Relaxed structures: P6422 TaSi2(10-11) on R-3c GaF3(01-12)

2 cells of TaSi2(10-11) on 3 of GaF3(01-12), with [1-210] along [2-1-10]; the film is strained by +1.3% and +0.8% in the plane and −0.4% along its normal. The learned potential PET-MAD placed the film on the substrate, for up to three pairs of terminations. DFT then relaxed up to 6 Å on each side of the interface, with the rest of the substrate held and the rest of the film rigid, and the same atoms of each slab alone.

The strained slab of P6422 TaSi2(10-11) alone (48 Si and 24 Ta atoms), relaxed in r2SCAN+rVV10:
72
Lattice="4.8291 0 0 0 15.6152 0 0 0 26.88" pbc="T T F"
Si 2.144 7.307 6.858
Si 4.558 15.115 6.859
Si 1.063 2.472 7.412
Si 3.478 10.28 7.412
Ta 0.935 5.035 7.456
Ta 3.349 12.842 7.456
Ta 2.18 0.171 7.997
Ta 4.594 7.978 7.997
Si 3.316 5.762 8.327
Si 0.902 13.569 8.327
Ta 3.426 3.193 8.526
Ta 1.011 11.001 8.526
Si 4.575 0.903 8.901
Si 2.16 8.71 8.901
Si 1.073 6.492 9.641
Si 3.488 14.3 9.641
Si 1.056 3.938 9.731
Si 3.47 11.746 9.731
Si 2.205 1.735 10.288
Si 4.62 9.543 10.288
Si 3.341 4.659 10.765
Ta 3.411 7.284 10.764
Si 0.926 12.466 10.765
Ta 0.996 15.091 10.764
Ta 4.598 2.436 11.412
Ta 2.184 10.243 11.412
Si 3.353 0.21 11.995
Ta 0.985 5.404 11.996
Si 0.938 8.018 11.995
Ta 3.4 13.211 11.996
Si 2.192 3.141 12.501
Si 4.607 10.949 12.501
Si 1.054 0.925 13.108
Si 3.468 8.733 13.108
Si 3.466 6.166 13.171
Si 1.052 13.973 13.171
Si 4.606 3.942 13.774
Si 2.191 11.75 13.774
Ta 3.404 1.681 14.292
Si 0.931 6.87 14.275
Ta 0.99 9.489 14.292
Si 3.346 14.678 14.275
Ta 2.19 4.647 14.876
Ta 4.605 12.455 14.876
Si 0.931 2.42 15.45
Ta 3.41 7.615 15.443
Si 3.346 10.228 15.45
Ta 0.995 15.423 15.443
Si 4.593 5.389 15.981
Si 2.179 13.196 15.981
Si 3.49 0.583 16.644
Si 3.477 3.151 16.587
Si 1.075 8.391 16.644
Si 1.062 10.958 16.587
Si 2.224 6.167 17.274
Si 4.639 13.974 17.274
Ta 1.01 3.898 17.645
Ta 3.424 11.706 17.645
Si 0.967 1.291 17.77
Si 3.381 9.098 17.77
Ta 4.631 6.844 18.338
Ta 2.216 14.652 18.338
Ta 3.397 2.041 18.91
Ta 0.982 9.849 18.91
Si 3.355 4.65 18.973
Si 0.94 12.457 18.973
Si 2.193 7.559 19.419
Si 4.608 15.367 19.419
Si 0.964 2.667 19.987
Si 0.976 5.133 19.998
Si 3.378 10.475 19.987
Si 3.391 12.941 19.998

The interface (108 F, 36 Ga, 48 Si and 24 Ta atoms), relaxed in r2SCAN+rVV10:
216
Lattice="4.8291 0 0 0 15.6152 0 0 0 50.4" pbc="T T F"
F 1.796 4.509 7.382
F 1.796 9.714 7.382
F 1.796 14.919 7.382
F 3.488 2.786 8.6
F 3.488 7.991 8.6
F 3.488 13.196 8.6
F 4.035 0.238 8.658
F 4.035 5.444 8.658
F 4.035 10.649 8.658
Ga 2.459 4.38 8.991
Ga 2.459 9.585 8.991
Ga 2.459 14.791 8.991
Ga 4.826 1.753 9.329
Ga 4.826 6.958 9.329
Ga 4.826 12.164 9.329
F 1.561 0.807 9.595
F 0.973 3.287 9.606
F 1.561 6.013 9.595
F 0.973 8.492 9.606
F 1.561 11.218 9.595
F 0.973 13.697 9.606
F 3.027 4.224 10.855
F 3.027 9.429 10.855
F 3.027 14.634 10.855
F 4.108 1.61 11.014
F 4.108 6.815 11.014
F 4.108 12.02 11.014
F 1.517 2.462 12.22
F 0.891 5.069 12.215
F 1.517 7.667 12.22
F 0.891 10.274 12.215
F 1.517 12.872 12.22
F 0.891 15.479 12.215
Ga 0.007 1.45 12.737
Ga 2.425 4.059 12.66
Ga 0.007 6.655 12.737
Ga 2.425 9.264 12.66
Ga 0.007 11.86 12.737
Ga 2.425 14.469 12.66
F 3.293 0.453 13.178
F 3.95 3.056 13.178
F 3.293 5.658 13.178
F 3.95 8.261 13.178
F 3.293 10.863 13.178
F 3.95 13.466 13.178
F 0.657 1.268 14.463
F 1.757 3.871 14.463
F 0.657 6.473 14.463
F 1.757 9.076 14.463
F 0.657 11.678 14.463
F 1.757 14.281 14.463
F 3.293 2.083 15.748
F 3.95 4.686 15.748
F 3.293 7.288 15.748
F 3.95 9.891 15.748
F 3.293 12.494 15.748
F 3.95 15.096 15.748
Ga 0 1.087 16.228
Ga 2.415 3.69 16.228
Ga 0 6.292 16.228
Ga 2.415 8.895 16.228
Ga 0 11.497 16.228
Ga 2.415 14.1 16.228
F 1.536 0.091 16.709
F 0.879 2.693 16.709
F 1.536 5.296 16.709
F 0.879 7.898 16.709
F 1.536 10.501 16.709
F 0.879 13.103 16.709
F 4.172 0.906 17.994
F 3.072 3.508 17.994
F 4.172 6.111 17.994
F 3.072 8.713 17.994
F 4.172 11.316 17.994
F 3.072 13.919 17.994
F 1.536 1.721 19.279
F 0.879 4.324 19.279
F 1.536 6.926 19.279
F 0.879 9.529 19.279
F 1.536 12.131 19.279
F 0.879 14.734 19.279
Ga 0 0.725 19.76
Ga 2.415 3.327 19.76
Ga 0 5.93 19.76
Ga 2.415 8.532 19.76
Ga 0 11.135 19.76
Ga 2.415 13.737 19.76
F 3.95 2.331 20.241
F 3.293 4.934 20.241
F 3.95 7.536 20.241
F 3.293 10.139 20.241
F 3.95 12.741 20.241
F 3.293 15.344 20.241
F 0.657 0.543 21.526
F 1.757 3.146 21.526
F 0.657 5.749 21.526
F 1.757 8.351 21.526
F 0.657 10.954 21.526
F 1.757 13.556 21.526
F 3.293 1.359 22.811
F 3.95 3.961 22.811
F 3.293 6.564 22.811
F 3.95 9.166 22.811
F 3.293 11.769 22.811
F 3.95 14.371 22.811
Ga 2.415 8.172 23.244
Ga 0.002 0.362 23.257
Ga 2.416 2.951 23.338
Ga 4.826 5.557 23.266
Ga 0.003 10.782 23.273
Ga 2.432 13.379 23.355
F 0.853 1.978 23.731
F 1.505 4.572 23.767
F 0.914 7.148 23.777
F 1.543 9.76 23.754
F 0.89 12.358 23.769
F 1.519 14.974 23.773
F 4.116 0.159 24.975
F 3.175 7.947 24.971
F 4.218 10.532 25.038
F 2.945 2.863 25.135
F 4.137 5.468 25.052
F 3.013 13.174 25.153
F 1.498 1.051 26.163
F 0.928 8.713 26.198
F 1.673 11.338 26.334
F 0.804 3.672 26.366
F 0.909 14.041 26.396
F 1.45 6.273 26.571
Ga 2.481 7.828 26.648
Ga 0.015 0.027 26.675
Ga 4.701 5.193 26.791
Ga 0.145 10.367 26.751
Ga 2.261 2.57 27.054
Ga 2.41 13.018 27.078
F 3.921 1.624 27.151
F 3.397 9.308 27.274
F 4.128 11.93 27.253
F 3.408 14.685 27.338
F 3.197 4.245 27.357
F 3.819 6.79 27.405
F 0.858 0.235 28.44
F 0.966 9.838 28.386
F 0.491 5.065 28.629
Si 0.972 1.82 29.278
Si 2.047 12.895 29.582
Si 3.482 11.048 29.72
Si 4.66 4.58 30.167
Ta 1.008 10.237 30.518
Ta 3.502 2.31 30.559
Si 1.232 7.629 30.645
Si 3.555 15.304 30.612
Ta 4.679 13.071 31.142
Ta 2.355 5.345 31.244
Si 1.122 3.12 31.626
Ta 1.158 0.539 31.724
Ta 3.6 8.336 31.735
Si 3.383 10.891 31.976
Si 4.76 6.104 32.128
Si 2.247 13.865 32.152
Si 3.643 3.811 32.818
Si 1.147 11.654 32.832
Si 3.606 1.252 32.879
Si 1.2 9.092 32.879
Si 2.359 6.906 33.502
Si 4.728 14.678 33.478
Si 1.08 1.99 33.981
Ta 1.164 4.632 33.957
Ta 3.514 12.444 34.008
Si 3.499 9.786 34.094
Ta 4.745 7.596 34.609
Ta 2.315 15.378 34.59
Ta 3.535 2.742 35.186
Si 3.477 5.359 35.205
Ta 1.121 10.549 35.186
Si 1.062 13.167 35.205
Si 4.74 0.482 35.706
Si 2.326 8.29 35.706
Si 1.187 6.074 36.313
Si 3.602 13.881 36.313
Si 1.185 3.507 36.377
Si 3.599 11.314 36.377
Si 2.325 1.283 36.979
Si 4.739 9.091 36.979
Si 3.479 4.211 37.481
Ta 3.538 6.829 37.497
Si 1.065 12.019 37.481
Ta 1.123 14.637 37.497
Ta 4.741 1.989 38.07
Ta 2.326 9.796 38.07
Si 1.067 7.592 38.62
Si 3.481 15.399 38.62
Ta 1.113 4.921 38.652
Ta 3.527 12.728 38.652
Si 2.346 2.695 39.2
Si 4.76 10.503 39.2
Si 1.195 0.481 39.768
Si 3.604 5.699 39.822
Si 3.609 8.289 39.768
Si 1.189 13.506 39.822
Si 4.747 3.482 40.531
Si 2.333 11.29 40.531
Si 1.045 6.413 40.758
Si 3.46 14.22 40.758
Ta 3.574 1.188 40.944
Ta 1.159 8.996 40.944
Ta 2.341 4.257 41.562
Ta 4.756 12.065 41.562
Si 1.225 1.928 42.054
Ta 3.514 7.15 42.056
Si 3.64 9.736 42.054
Ta 1.099 14.957 42.056
Si 4.744 4.792 42.683
Si 2.329 12.6 42.683
Si 1.12 6.933 43.059
Si 3.534 14.741 43.059

The strained slab of P6422 TaSi2(10-11) alone (48 Si and 24 Ta atoms), relaxed in r2SCAN+rVV10:
72
Lattice="4.8291 0 0 0 15.6152 0 0 0 26.88" pbc="T T F"
Si 1.093 2.45 6.64
Si 3.507 10.256 6.64
Si 4.762 4.659 7.138
Si 2.348 12.465 7.138
Ta 3.476 2.33 7.688
Si 1.25 7.552 7.697
Ta 1.061 10.138 7.688
Si 3.665 15.36 7.696
Ta 2.338 5.255 8.239
Ta 4.753 13.063 8.24
Ta 1.189 0.499 8.805
Ta 3.604 8.306 8.805
Si 1.035 3.107 8.929
Si 3.45 10.914 8.928
Si 4.745 6.029 9.24
Si 2.331 13.836 9.24
Si 3.622 3.785 9.922
Si 1.208 11.592 9.922
Si 3.625 1.215 9.998
Si 1.21 9.022 9.998
Si 2.362 6.824 10.57
Si 4.777 14.632 10.57
Si 1.099 1.928 11.129
Ta 1.127 4.583 11.108
Si 3.514 9.736 11.128
Ta 3.542 12.391 11.107
Ta 4.76 7.521 11.697
Ta 2.346 15.329 11.697
Ta 3.557 2.689 12.287
Si 3.498 5.307 12.305
Ta 1.142 10.497 12.287
Si 1.084 13.115 12.305
Si 4.762 0.43 12.807
Si 2.347 8.237 12.807
Si 1.208 6.021 13.414
Si 3.623 13.829 13.414
Si 1.206 3.454 13.477
Si 3.621 11.262 13.477
Si 2.346 1.231 14.08
Si 4.76 9.039 14.08
Si 3.501 4.159 14.582
Ta 3.559 6.777 14.598
Si 1.086 11.967 14.582
Ta 1.145 14.585 14.598
Ta 4.762 1.936 15.17
Ta 2.348 9.744 15.17
Si 1.088 7.539 15.72
Si 3.502 15.347 15.72
Ta 1.134 4.868 15.752
Ta 3.549 12.676 15.752
Si 2.367 2.643 16.3
Si 4.782 10.45 16.3
Si 1.216 0.429 16.869
Si 3.625 5.646 16.922
Si 3.631 8.237 16.869
Si 1.21 13.454 16.922
Si 4.769 3.43 17.631
Si 2.354 11.237 17.631
Si 1.067 6.36 17.859
Si 3.481 14.168 17.859
Ta 3.595 1.136 18.044
Ta 1.181 8.944 18.044
Ta 2.363 4.205 18.662
Ta 4.777 12.012 18.662
Si 1.247 1.876 19.154
Ta 3.535 7.097 19.157
Si 3.661 9.684 19.154
Ta 1.12 14.905 19.157
Si 4.765 4.74 19.784
Si 2.351 12.548 19.784
Si 1.141 6.881 20.159
Si 3.556 14.688 20.159

The interface (108 F, 36 Ga, 48 Si and 24 Ta atoms), relaxed in r2SCAN+rVV10:
216
Lattice="4.8291 0 0 0 15.6152 0 0 0 50.4" pbc="T T F"
F 1.796 4.509 7.41
F 1.796 9.714 7.41
F 1.796 14.919 7.41
F 3.488 2.786 8.628
F 3.488 7.991 8.628
F 3.488 13.196 8.628
F 4.035 0.238 8.686
F 4.035 5.444 8.686
F 4.035 10.649 8.686
Ga 2.459 4.38 9.019
Ga 2.459 9.585 9.019
Ga 2.459 14.791 9.019
Ga 4.826 1.753 9.357
Ga 4.826 6.958 9.357
Ga 4.826 12.164 9.357
F 1.561 0.807 9.624
F 0.973 3.287 9.634
F 1.561 6.013 9.624
F 0.973 8.492 9.634
F 1.561 11.218 9.624
F 0.973 13.697 9.634
F 3.027 4.224 10.883
F 3.027 9.429 10.883
F 3.027 14.634 10.883
F 4.108 1.61 11.043
F 4.108 6.815 11.043
F 4.108 12.02 11.043
F 1.517 2.462 12.249
F 0.891 5.069 12.243
F 1.517 7.667 12.249
F 0.891 10.274 12.243
F 1.517 12.872 12.249
F 0.891 15.479 12.243
Ga 2.425 4.059 12.689
Ga 2.425 9.264 12.689
Ga 2.425 14.469 12.689
Ga 0.007 1.45 12.766
Ga 0.007 6.655 12.766
Ga 0.007 11.86 12.766
F 3.293 0.453 13.206
F 3.95 3.056 13.206
F 3.293 5.658 13.206
F 3.95 8.261 13.206
F 3.293 10.863 13.206
F 3.95 13.466 13.206
F 0.657 1.268 14.491
F 1.757 3.871 14.491
F 0.657 6.473 14.491
F 1.757 9.076 14.491
F 0.657 11.678 14.491
F 1.757 14.281 14.491
F 3.293 2.083 15.776
F 3.95 4.686 15.776
F 3.293 7.288 15.776
F 3.95 9.891 15.776
F 3.293 12.494 15.776
F 3.95 15.096 15.776
Ga 0 1.087 16.257
Ga 2.415 3.69 16.257
Ga 0 6.292 16.257
Ga 2.415 8.895 16.257
Ga 0 11.497 16.257
Ga 2.415 14.1 16.257
F 1.536 0.091 16.738
F 0.879 2.693 16.738
F 1.536 5.296 16.738
F 0.879 7.898 16.738
F 1.536 10.501 16.738
F 0.879 13.103 16.738
F 4.172 0.906 18.023
F 3.072 3.508 18.023
F 4.172 6.111 18.023
F 3.072 8.713 18.023
F 4.172 11.316 18.023
F 3.072 13.919 18.023
F 1.536 1.721 19.308
F 0.879 4.324 19.308
F 1.536 6.926 19.308
F 0.879 9.529 19.308
F 1.536 12.131 19.308
F 0.879 14.734 19.308
Ga 0 0.725 19.788
Ga 2.415 3.327 19.788
Ga 0 5.93 19.788
Ga 2.415 8.532 19.788
Ga 0 11.135 19.788
Ga 2.415 13.737 19.788
F 3.95 2.331 20.269
F 3.293 4.934 20.269
F 3.95 7.536 20.269
F 3.293 10.139 20.269
F 3.95 12.741 20.269
F 3.293 15.344 20.269
F 0.657 0.543 21.554
F 1.757 3.146 21.554
F 0.657 5.749 21.554
F 1.757 8.351 21.554
F 0.657 10.954 21.554
F 1.757 13.556 21.554
F 3.293 1.359 22.839
F 3.95 3.961 22.839
F 3.293 6.564 22.839
F 3.95 9.166 22.839
F 3.293 11.769 22.839
F 3.95 14.371 22.839
Ga 4.824 0.33 23.283
Ga 2.403 2.959 23.256
Ga 4.827 5.572 23.305
Ga 4.822 10.799 23.297
Ga 2.418 8.182 23.364
Ga 2.43 13.366 23.413
F 0.899 1.944 23.806
F 1.514 4.536 23.816
F 0.884 7.143 23.803
F 1.512 9.771 23.799
F 0.87 12.368 23.799
F 1.493 14.999 23.829
F 3.128 2.776 24.982
F 4.096 0.185 25.054
F 4.179 5.367 25.087
F 4.199 10.626 25.086
F 3.053 13.266 25.089
F 2.918 7.993 25.201
F 1.381 1.042 26.416
F 0.791 3.546 26.419
F 1.479 6.23 26.527
Ga 2.365 2.598 26.615
F 0.845 8.944 26.575
Ga 4.758 10.571 26.835
F 0.938 14.036 26.833
Ga 4.688 15.516 26.75
Ga 4.752 5.224 26.856
F 1.496 11.561 26.889
Ga 2.34 7.876 27.094
F 3.152 4.145 27.244
F 3.733 1.568 27.311
F 3.939 6.838 27.332
F 3.314 9.526 27.377
F 3.862 12.095 27.43
F 3.27 14.652 27.554
Ga 2.239 13.007 28.024
F 0.526 0.197 28.596
F 0.332 4.862 28.603
F 0.445 10.319 28.845
Si 2.095 7.926 29.691
Si 2.535 5.42 29.96
Si 4.742 13.101 30.003
Si 4.645 0.519 30.087
Si 1.209 10.412 30.363
Si 3.622 2.713 30.45
Ta 0.068 4.939 30.902
Si 0.02 7.582 30.889
Ta 2.337 12.765 30.862
Si 2.463 15.363 30.871
Ta 3.502 9.692 31.514
Ta 1.236 2.013 31.569
Si 2.467 4.244 32.114
Ta 2.45 6.872 32.123
Si 4.789 11.911 32.083
Ta 4.796 14.585 32.116
Si 3.617 1.266 32.59
Si 1.123 9.031 32.596
Si 4.748 3.516 33.199
Si 4.786 6.069 33.245
Si 2.288 11.28 33.181
Si 2.323 13.876 33.222
Si 1.201 0.461 33.861
Si 3.609 8.257 33.907
Ta 2.401 2.726 34.391
Si 2.463 5.344 34.387
Ta 4.785 10.519 34.372
Si 0.035 13.14 34.386
Ta 1.202 7.554 34.992
Ta 3.607 15.363 34.972
Si 0.044 1.969 35.581
Ta 4.815 4.587 35.563
Si 2.459 9.777 35.581
Ta 2.401 12.394 35.563
Si 3.61 6.846 36.083
Si 1.196 14.654 36.083
Si 2.334 1.255 36.69
Si 4.749 9.062 36.69
Si 2.337 3.822 36.753
Si 4.751 11.629 36.753
Si 1.197 6.045 37.356
Si 3.611 13.853 37.356
Ta 4.812 0.503 37.833
Si 0.033 3.114 37.841
Ta 2.398 8.311 37.833
Si 2.448 10.921 37.841
Ta 3.616 5.337 38.428
Ta 1.202 13.145 38.428
Ta 2.396 2.392 39.041
Si 0.041 7.575 39.032
Ta 4.81 10.199 39.041
Si 2.455 15.383 39.032
Si 1.183 4.621 39.538
Si 3.598 12.429 39.538
Si 2.339 6.829 40.094
Si 4.753 14.637 40.094
Si 4.732 1.615 40.161
Si 2.318 9.423 40.161
Si 3.603 3.826 40.925
Si 1.189 11.633 40.925
Ta 4.792 6.109 41.271
Ta 2.378 13.917 41.271
Si 2.457 0.862 41.462
Si 0.043 8.67 41.462
Ta 1.195 3.092 41.852
Ta 3.61 10.9 41.852
Ta 0.04 0.137 42.323
Ta 2.455 7.945 42.323
Si 2.294 5.399 42.421
Si 4.708 13.207 42.421
Si 3.662 2.353 42.947
Si 1.247 10.16 42.947

The strained slab of P6422 TaSi2(10-11) alone (48 Si and 24 Ta atoms), relaxed in r2SCAN+rVV10:
72
Lattice="4.8291 0 0 0 15.6152 0 0 0 26.88" pbc="T T F"
Si 3.082 7.758 6.761
Si 0.667 15.565 6.761
Si 2.34 5.511 6.872
Si 4.754 13.319 6.872
Si 3.522 2.866 7.499
Si 1.108 10.674 7.498
Ta 4.766 5.105 8.026
Ta 2.351 12.912 8.026
Si 0.068 7.644 8.189
Si 2.483 15.451 8.189
Ta 1.157 2.055 8.554
Ta 3.571 9.863 8.554
Si 2.374 4.307 9.145
Si 4.788 12.115 9.146
Ta 2.351 6.911 9.266
Ta 4.766 14.719 9.266
Si 3.603 1.421 9.626
Si 1.189 9.229 9.626
Si 4.714 3.608 10.268
Si 2.299 11.415 10.268
Si 4.703 6.163 10.383
Si 2.288 13.971 10.383
Si 1.171 0.577 10.968
Si 3.586 8.385 10.968
Ta 2.377 2.826 11.473
Si 2.429 5.437 11.48
Ta 4.792 10.633 11.473
Si 0.014 13.245 11.48
Ta 1.173 7.671 12.082
Ta 3.588 15.479 12.082
Si 0.018 2.079 12.687
Ta 4.789 4.697 12.668
Si 2.433 9.887 12.687
Ta 2.374 12.505 12.668
Si 3.584 6.956 13.189
Si 1.17 14.764 13.189
Si 2.308 1.365 13.796
Si 4.723 9.173 13.796
Si 2.31 3.932 13.859
Si 4.725 11.739 13.859
Si 1.171 6.155 14.462
Si 3.585 13.963 14.462
Ta 4.786 0.613 14.939
Si 0.007 3.224 14.947
Ta 2.371 8.421 14.939
Si 2.422 11.032 14.947
Ta 3.59 5.447 15.534
Ta 1.175 13.255 15.534
Ta 2.369 2.502 16.147
Si 0.015 7.685 16.138
Ta 4.784 10.309 16.147
Si 2.429 15.493 16.138
Si 1.157 4.731 16.643
Si 3.572 12.539 16.643
Si 2.312 6.94 17.2
Si 4.727 14.747 17.2
Si 4.706 1.725 17.267
Si 2.292 9.533 17.267
Si 3.577 3.936 18.031
Si 1.163 11.744 18.031
Ta 4.766 6.219 18.377
Ta 2.351 14.027 18.377
Si 2.431 0.972 18.567
Si 0.016 8.78 18.567
Ta 1.169 3.202 18.958
Ta 3.584 11.01 18.958
Ta 0.014 0.247 19.429
Ta 2.428 8.055 19.429
Si 2.268 5.51 19.527
Si 4.682 13.317 19.527
Si 3.636 2.463 20.053
Si 1.221 10.27 20.053
